Relaxed structures: Pnma GdScO3(001) on Fd-3m Ge(110)

1 cell of GdScO3(001) on 2 of Ge(110), with [100] along [001]; the film is strained by +1.2% and −1.4% in the plane and +0.2% along its normal. The learned potential PET-MAD placed the film on the substrate, for up to three pairs of terminations. DFT then relaxed up to 6 Å on each side of the interface, with the rest of the substrate held and the rest of the film rigid, and the same atoms of each slab alone.

The interface (14 Gd, 44 Ge, 4 H, 42 O and 14 Sc atoms), relaxed in r2SCAN+rVV10:
118
Lattice="0 5.658 0 -8.0016 0 0 0 0 56" pbc="T T F"
H -7.991 1.942 7.524
H -3.99 1.942 7.524
H -6 5.136 7.52
H -1.999 5.136 7.52
Ge -7.998 2.852 8.766
Ge -3.997 2.852 8.766
Ge -5.997 4.229 8.765
Ge -1.997 4.229 8.765
Ge -5.998 0.001 10.737
Ge -1.997 0.001 10.737
Ge -7.998 1.418 10.737
Ge -3.997 1.418 10.737
Ge -8 2.829 12.739
Ge -3.999 2.829 12.739
Ge -5.999 4.246 12.739
Ge -1.998 4.246 12.739
Ge -6.001 0 14.74
Ge -2 0 14.74
Ge -4.001 1.415 14.74
Ge 0 1.415 14.74
Ge -4.001 2.829 16.74
Ge 0 2.829 16.74
Ge -6.001 4.244 16.74
Ge -2 4.244 16.74
Ge -6.001 0 18.741
Ge -2 0 18.741
Ge -4.001 1.415 18.741
Ge 0 1.415 18.741
Ge -4.001 2.829 20.741
Ge 0 2.829 20.741
Ge -6.001 4.244 20.741
Ge -2 4.244 20.741
Ge -6.001 0 22.742
Ge -2 0 22.742
Ge -4.001 1.415 22.742
Ge 0 1.415 22.742
Ge -7.99 2.83 24.749
Ge -4.005 2.83 24.749
Ge -1.997 4.239 24.738
Ge -5.998 4.252 24.736
Ge -7.983 1.386 26.739
Ge -4.009 1.386 26.739
Ge -1.996 5.654 26.728
Ge -5.996 5.593 26.778
Ge -3.922 2.937 28.656
Ge -0.064 2.938 28.655
Ge -5.995 4.396 28.938
Ge -1.995 4.483 28.86
O -3.755 1.994 30.329
O -0.219 1.996 30.329
Gd -5.985 1.095 31.009
Gd -1.985 0.761 31.299
O -5.984 3.25 31.573
Sc -7.975 3.749 31.558
Sc -3.992 3.745 31.562
O -1.983 4.147 32
O -7.542 0.006 32.252
O -4.433 5.657 32.255
O -1.985 1.225 33.431
O -4.137 2.943 33.361
O -7.83 2.951 33.354
Gd -5.982 4.112 34.004
Sc -7.993 1.008 34.112
Sc -3.979 0.999 34.117
Gd -1.982 3.475 34.265
O -5.988 0.71 34.698
O -3.464 4.991 35.227
O -0.512 5.012 35.239
O -3.437 2.065 35.81
O -0.536 2.121 35.782
O -5.976 3.494 36.168
Gd -1.989 0.652 36.746
Sc -7.99 3.814 36.858
Sc -3.989 3.813 36.859
Gd -5.992 1.318 36.97
O -2.006 4.129 37.548
O -7.447 5.507 37.937
O -4.547 5.56 37.909
O -7.447 2.679 38.513
O -4.546 2.732 38.541
O -2.006 1.299 38.902
Gd -5.99 4.148 39.48
Sc -7.992 0.985 39.591
Sc -3.991 0.987 39.59
Gd -1.989 3.481 39.702
O -5.977 0.667 40.281
O -3.439 4.894 40.639
O -0.536 4.95 40.668
O -0.536 2.121 41.247
O -3.437 2.065 41.275
O -5.976 3.494 41.633
Gd -1.989 0.652 42.211
Sc -7.99 3.814 42.323
Sc -3.989 3.813 42.324
Gd -5.992 1.318 42.435
O -2.006 4.129 43.013
O -7.447 5.507 43.402
O -4.547 5.56 43.373
O -7.395 2.693 43.957
O -4.579 2.719 43.976
O -1.994 1.317 44.32
Gd -5.996 4.174 44.908
Sc -3.978 1.029 45.027
Sc -0.016 1.026 45.029
Gd -2.006 3.475 45.192
O -5.999 0.657 45.705
O -3.535 4.908 45.992
O -0.494 4.923 46.006
O -3.43 2.19 46.645
O -0.562 2.2 46.639
O -6 3.457 47.454
Gd -1.992 0.725 47.701
Sc -3.945 4.023 47.737
Sc -0.052 4.023 47.734
Gd -5.996 1.179 47.786
O -2 4.122 48.258
O -7.813 0.232 48.507
O -4.18 0.229 48.507

The strained slab of Pnma GdScO3(001) alone (14 Gd, 42 O and 14 Sc atoms), relaxed in r2SCAN+rVV10:
70
Lattice="0 5.658 0 -8.0016 0 0 0 0 32" pbc="T T F"
O -3.8 1.756 7.029
O -0.16 1.756 7.027
O -5.98 3.531 7.34
Gd -1.98 0.773 7.773
Gd -5.982 1.238 7.833
Sc -7.934 3.604 7.831
Sc -4.026 3.603 7.835
O -1.979 4.121 8.128
O -7.458 5.424 8.917
O -4.508 5.423 8.916
O -7.534 2.704 9.563
O -4.421 2.703 9.57
O -1.982 1.261 9.886
Gd -5.978 4.136 10.392
Sc -7.965 0.936 10.552
Sc -3.999 0.929 10.555
Gd -1.977 3.454 10.638
O -5.985 0.674 11.216
O -3.427 4.897 11.608
O -0.545 4.922 11.623
O -3.433 2.054 12.222
O -0.532 2.11 12.194
O -5.973 3.483 12.579
Gd -1.986 0.642 13.158
Sc -7.987 3.803 13.27
Sc -3.986 3.802 13.271
Gd -5.989 1.307 13.382
O -2.003 4.118 13.96
O -7.444 5.497 14.349
O -4.544 5.549 14.32
O -7.444 2.668 14.925
O -4.542 2.721 14.953
O -2.003 1.288 15.313
Gd -5.987 4.137 15.892
Sc -7.988 0.974 16.003
Sc -3.988 0.976 16.002
Gd -1.985 3.471 16.114
O -5.974 0.656 16.693
O -3.436 4.884 17.051
O -0.532 4.94 17.08
O -3.433 2.054 17.687
O -0.532 2.11 17.659
O -5.973 3.483 18.044
Gd -1.986 0.642 18.623
Sc -7.987 3.803 18.735
Sc -3.986 3.802 18.736
Gd -5.989 1.307 18.846
O -2.003 4.118 19.425
O -7.444 5.497 19.814
O -4.544 5.549 19.785
O -7.392 2.682 20.369
O -4.576 2.708 20.388
O -1.991 1.306 20.732
Gd -5.993 4.163 21.319
Sc -3.975 1.018 21.439
Sc -0.013 1.016 21.441
Gd -2.003 3.464 21.604
O -5.996 0.647 22.117
O -3.532 4.897 22.404
O -0.49 4.913 22.418
O -3.427 2.179 23.057
O -0.559 2.189 23.051
O -5.997 3.446 23.866
Gd -1.989 0.714 24.113
Sc -3.942 4.012 24.149
Sc -0.049 4.013 24.146
Gd -5.993 1.168 24.198
O -1.997 4.111 24.67
O -7.809 0.222 24.919
O -4.177 0.218 24.919
